Relaxed point defects in AgHf2In5B8O24 (R-3)

Each is one defect in a periodic cell, named by the atoms that it adds and removes. Nearby atoms may have rearranged, and its site needn't be the most stable one. Unless it was free, the lattice is the bulk crystal's, which may come from another functional.

One O vacancy (Ag4B32Hf8In20O95), relaxed in r2SCAN:
159
Lattice="9.7262 0 0 -4.8631 8.4231 0 19.4524 -11.2309 21.0542" pbc="T T T"
Ag 0.469 0.917 0.552
B 2.359 1.367 1.507
O 7.842 0.158 1.583
B 7.282 1.401 1.596
O 5.922 1.55 1.614
O 0.548 4.334 1.622
O 5.381 4.335 1.606
B -0.004 5.594 1.584
B 4.852 5.6 1.578
O -1.359 5.734 1.614
O 3.494 5.743 1.6
O 0.8 6.692 1.612
O 5.667 6.69 1.637
O 2.99 0.169 1.674
O 3.083 2.507 1.688
O 8.099 2.501 1.666
Hf 7.304 -1.404 2.68
Hf 12.151 -1.432 2.713
Hf 4.814 2.78 2.701
Hf 9.761 2.792 2.716
O 4.129 -1.194 4.114
O 8.989 -1.191 4.1
O 6.242 -0.067 4.095
O 11.103 -0.066 4.11
B 4.861 -0.022 4.109
B 9.723 -0.021 4.101
O 4.214 1.199 4.12
O 9.079 1.202 4.088
O 1.679 3.025 4.121
O 6.533 3.013 4.09
O 3.797 4.142 4.104
O 8.672 4.105 4.073
B 2.418 4.201 4.107
B 7.284 4.17 4.083
O 1.772 5.417 4.095
O 6.657 5.4 4.105
In 9.726 -2.827 5.37
In 14.585 -2.829 5.369
In 7.286 1.386 5.365
In 12.159 1.379 5.384
O 8.342 2.791 6.649
O 7.984 -2.613 6.655
O 12.848 -2.618 6.657
O 5.914 -1.421 6.658
B 7.292 -1.419 6.655
O 10.778 -1.425 6.659
B 12.157 -1.424 6.662
O 7.981 -0.224 6.654
O 12.844 -0.229 6.669
O 5.553 1.599 6.664
O 10.412 1.598 6.659
O 3.481 2.79 6.662
B 4.86 2.792 6.661
B 9.721 2.791 6.656
O 5.548 3.987 6.659
O 10.409 3.987 6.658
In 12.156 -4.227 7.952
In 17.019 -4.223 7.952
In 9.724 -0.015 7.952
In 14.591 -0.014 7.955
O 9.039 -4.013 9.232
O 13.902 -4.014 9.231
B 9.727 -2.819 9.234
O 11.105 -2.816 9.233
B 14.589 -2.819 9.234
O 15.967 -2.816 9.233
O 9.035 -1.627 9.233
O 13.898 -1.627 9.234
O 6.61 0.198 9.234
O 11.469 0.199 9.234
B 7.296 1.393 9.234
O 8.674 1.398 9.231
B 12.158 1.393 9.235
O 13.536 1.395 9.236
O 6.603 2.585 9.234
O 11.467 2.586 9.233
In 12.158 -1.412 10.528
In 17.021 -1.413 10.529
In 9.727 2.801 10.528
In 14.589 2.8 10.529
O 12.845 -5.411 11.807
O 17.708 -5.411 11.809
O 10.78 -4.212 11.808
B 12.158 -4.216 11.811
O 15.643 -4.212 11.808
B 17.022 -4.216 11.811
O 12.851 -3.024 11.81
O 17.715 -3.024 11.809
O 10.414 -1.199 11.809
O 15.276 -1.2 11.807
O 8.349 -0.002 11.806
B 9.727 -0.004 11.81
O 13.212 -0.002 11.809
B 14.59 -0.005 11.81
O 10.419 1.188 11.808
O 15.282 1.187 11.808
In 9.729 -2.807 13.105
In 14.592 -2.808 13.105
In 7.298 1.401 13.103
In 12.158 1.4 13.103
O 13.909 -6.812 14.382
O 18.77 -6.81 14.38
B 14.592 -5.615 14.385
O 15.971 -5.608 14.38
B 19.456 -5.614 14.383
O 20.835 -5.607 14.378
O 13.897 -4.423 14.384
O 18.762 -4.423 14.383
O 11.476 -2.6 14.387
O 16.343 -2.6 14.382
B 12.161 -1.403 14.391
O 13.54 -1.396 14.387
B 17.025 -1.402 14.386
O 18.404 -1.393 14.384
O 11.467 -0.212 14.388
O 16.326 -0.213 14.38
In 12.16 -4.211 15.683
In 17.025 -4.212 15.679
In 9.732 0.007 15.692
In 14.591 0.01 15.683
O 22.525 -8.232 16.932
O 15.643 -6.963 16.946
B 21.882 -7.009 16.94
O 20.5 -6.947 16.933
O 17.757 -5.843 16.945
O 22.62 -5.841 16.943
O 15.242 -4.02 16.938
O 20.103 -4.021 16.946
O 13.211 -2.752 16.947
B 14.591 -2.802 16.941
B 19.462 -2.796 16.948
O 18.079 -2.747 16.936
O 15.322 -1.63 16.936
O 17.675 -8.236 16.957
B 17.022 -7.016 16.952
O 20.199 -1.629 16.957
Hf 19.45 -5.593 18.349
Hf 17.021 -1.409 18.331
Hf 14.587 -5.582 18.359
Hf 12.187 -1.408 18.37
O 20.805 -8.508 19.346
O 23.51 -9.516 19.433
O 25.677 -8.563 19.432
B 19.446 -8.397 19.445
O 18.866 -7.162 19.428
O 23.767 -7.168 19.431
O 16.223 -5.301 19.445
O 18.368 -4.322 19.431
O 23.23 -4.343 19.422
O 21.314 -2.957 19.445
O 18.672 -9.526 19.497
B 24.319 -8.415 19.452
O 21.066 -5.305 19.464
B 17.004 -4.182 19.474
B 21.883 -4.202 19.477
O 16.442 -2.937 19.45
Ag 21.887 -7.044 21.016
Ag 26.725 -7.017 21.044
Ag 19.442 -2.813 21.043
